Relaxed point defects in BeS2Rb2 (Ibam)

Each is one defect in a periodic cell, named by the atoms that it adds and removes. Nearby atoms may have rearranged, and its site needn't be the most stable one. Unless it was free, the lattice is the bulk crystal's, which may come from another functional.

P in place of one S atom (Be10PRb20S19, charge -1), relaxed in r2SCAN+rVV10:
50
Lattice="-3.3893 6.4497 8.7586 3.3893 6.4497 -8.7586 -10.1678 6.4497 -2.9195" pbc="T T T"
Be -6.746 12.95 -10.249
S -5.7 11.696 -8.711
Be -6.789 12.889 -7.278
Rb -7.904 8.343 -5.859
S -4.466 7.623 -5.832
S 2.231 7.577 -5.778
Rb -1.077 8.363 -5.839
Rb -4.506 10.986 -5.81
S -7.878 11.736 -5.8
S -5.68 14.085 -5.811
Be -3.365 6.443 -4.379
Be -6.771 12.913 -4.353
Rb -1.071 4.478 -2.904
S -4.466 5.274 -2.934
S -2.245 7.597 -2.928
P -9.042 7.688 -2.926
Rb -5.657 8.396 -2.928
Rb 1.11 8.361 -2.89
Rb -9.057 11.04 -2.89
Rb -2.261 10.969 -2.921
S -5.656 11.762 -2.893
S -7.857 14.103 -2.889
Rb -4.48 14.828 -2.909
Rb -7.914 17.501 -2.925
Be -3.376 6.447 -1.478
Be -6.765 12.92 -1.439
Rb -2.22 1.905 -0.007
Rb -5.707 4.549 -0.045
S -2.292 5.276 -0.024
S -4.483 7.622 -0.025
Rb -7.911 8.36 0.002
Rb -1.097 8.367 0.005
Rb -11.263 10.933 -0.041
Rb -4.485 10.987 0
S -7.87 11.747 0.024
S -1.129 11.699 -0.002
S -5.66 14.084 0.017
Rb -9.074 14.814 0.022
Be -3.392 6.439 1.429
Be -6.762 12.906 1.471
S -4.519 5.268 2.865
S -2.293 7.596 2.888
Rb -5.689 8.36 2.872
Rb -9.092 11.005 2.925
Rb -2.253 10.969 2.923
S -5.654 11.722 2.922
Be -3.409 6.418 4.349
S -2.319 5.236 5.78
S -4.554 7.569 5.762
Be -3.36 6.498 7.319

P in place of one S atom (Be10PRb20S19, charge +1), relaxed in r2SCAN+rVV10:
50
Lattice="-3.3893 6.4497 8.7586 3.3893 6.4497 -8.7586 -10.1678 6.4497 -2.9195" pbc="T T T"
Be -6.739 12.944 -9.823
S -5.693 11.67 -8.627
S -7.938 14.053 -8.612
Be -6.799 12.868 -7.161
Rb -7.828 8.367 -5.905
S -4.489 7.607 -5.844
Rb -1.116 8.385 -5.825
Rb -4.465 10.957 -5.778
S -7.909 11.691 -5.771
S -5.684 14.046 -5.783
Be -3.386 6.454 -4.386
Be -6.784 12.868 -4.332
Rb -1.118 4.542 -2.911
S -4.478 5.282 -2.927
P -9.374 7.369 -2.918
S -2.3 7.655 -2.926
Rb -5.693 8.344 -2.941
Rb 1.081 8.35 -2.854
Rb -9.079 10.957 -2.895
Rb -2.279 11.005 -2.935
S -5.663 11.709 -2.891
S -7.891 14.036 -2.886
Rb -4.503 14.817 -2.918
Rb -7.82 17.373 -2.928
Be -3.39 6.469 -1.481
Be -6.771 12.875 -1.441
Rb -11.249 10.964 -0.071
Rb -2.343 1.998 -0.003
Rb -5.681 4.531 -0.021
S -2.271 5.321 -0.028
S -4.495 7.641 -0.031
Rb -7.87 8.345 0.047
Rb -1.086 8.402 -0.014
Rb -4.502 10.985 0.014
S -7.861 11.693 0.012
S -0.714 12.125 -0.008
S -5.669 14.054 0.005
Rb -9.035 14.776 0.005
Be -3.39 6.469 1.413
Be -6.765 12.888 1.47
S -4.5 5.287 2.851
S -2.265 7.636 2.857
Rb -5.711 8.389 2.855
Rb -9.055 10.967 2.91
Rb -2.306 10.976 2.948
S -5.653 11.74 2.925
Be -3.393 6.455 4.237
S -2.277 5.253 5.697
S -4.519 7.641 5.692
Be -3.327 6.519 6.897

P in place of one S atom (Be10PRb20S19, charge +3), loosely relaxed in r2SCAN+rVV10:
50
Lattice="-3.3893 6.4497 8.7586 3.3893 6.4497 -8.7586 -10.1678 6.4497 -2.9195" pbc="T T T"
Be -6.772 12.911 -9.771
S -5.68 11.678 -8.648
S -7.94 14.068 -8.644
Be -6.788 12.888 -7.17
Rb -7.803 8.389 -5.911
S -4.482 7.607 -5.842
Rb -1.129 8.402 -5.814
Rb -4.451 10.966 -5.797
S -7.893 11.712 -5.796
S -5.68 14.055 -5.803
Be -3.388 6.449 -4.383
Be -6.772 12.886 -4.354
Rb -1.124 4.547 -2.908
S -4.48 5.287 -2.923
P -9.428 7.256 -2.916
S -2.308 7.641 -2.914
Rb -5.646 8.371 -2.933
Rb 1.071 8.36 -2.867
Rb -9.086 10.972 -2.91
Rb -2.308 10.98 -2.946
S -5.67 11.725 -2.905
S -7.886 14.029 -2.906
Rb -4.496 14.828 -2.94
Rb -7.76 17.31 -2.927
Be -3.393 6.456 -1.468
Be -6.774 12.884 -1.452
Rb -11.226 10.982 -0.056
Rb -2.427 2.001 0.003
Rb -5.679 4.53 0.009
S -2.282 5.305 -0.014
S -4.493 7.62 -0.016
Rb -1.074 8.378 -0.006
Rb -4.525 10.967 0.013
S -7.851 11.705 0.002
S -0.703 12.128 -0.008
S -5.691 14.066 -0.004
Rb -9.042 14.783 -0.007
Rb -7.845 8.373 0.056
Be -3.378 6.472 1.429
Be -6.768 12.895 1.467
S -4.485 5.305 2.88
S -2.264 7.638 2.872
Rb -5.704 8.411 2.872
Rb -9.042 10.959 2.895
S -5.663 11.753 2.922
Rb -2.344 10.959 2.963
Be -3.377 6.469 4.244
S -2.257 5.261 5.718
S -4.512 7.651 5.725
Be -3.351 6.484 6.848

P in place of one S atom (Be10PRb20S19, charge +2, atomic moments summing to 0.5 μB), loosely relaxed in r2SCAN+rVV10:
50
Lattice="-3.3893 6.4497 8.7586 3.3893 6.4497 -8.7586 -10.1678 6.4497 -2.9195" pbc="T T T"
Be -6.772 12.906 -9.758
S -5.662 11.677 -8.658
S -7.93 14.087 -8.656
Be -6.79 12.879 -7.166
Rb -7.789 8.393 -5.932
S -4.492 7.609 -5.845
Rb -1.149 8.39 -5.813
Rb -4.461 10.965 -5.8
S -7.905 11.707 -5.797
S -5.68 14.052 -5.81
Be -3.395 6.451 -4.385
Be -6.774 12.878 -4.352
Rb -2.308 10.99 -2.954
Rb -1.137 4.575 -2.915
S -4.501 5.29 -2.919
P -9.412 7.244 -2.913
S -2.309 7.651 -2.917
Rb 1.067 8.343 -2.871
Rb -5.618 8.377 -2.934
Rb -9.073 11 -2.916
S -5.667 11.712 -2.91
S -7.896 14.024 -2.904
Rb -4.508 14.815 -2.942
Rb -7.744 17.274 -2.927
Be -3.398 6.461 -1.471
Be -6.761 12.88 -1.452
Rb -11.235 11.002 -0.053
Rb -2.451 2.033 0.004
Rb -5.662 4.533 0.018
S -2.274 5.308 -0.013
S -4.5 7.627 -0.016
Rb -1.09 8.36 -0.007
Rb -4.545 10.966 0.013
S -7.857 11.697 -0.007
S -0.701 12.136 -0.008
S -5.672 14.06 0
Rb -9.022 14.767 -0.012
Rb -7.834 8.369 0.079
Be -3.392 6.467 1.428
Be -6.768 12.891 1.467
S -4.493 5.297 2.889
S -2.264 7.639 2.873
Rb -5.696 8.393 2.882
Rb -9.022 10.966 2.896
S -5.663 11.742 2.925
Rb -2.354 10.967 2.97
Be -3.382 6.468 4.243
S -2.242 5.264 5.731
S -4.509 7.674 5.737
Be -3.352 6.489 6.835
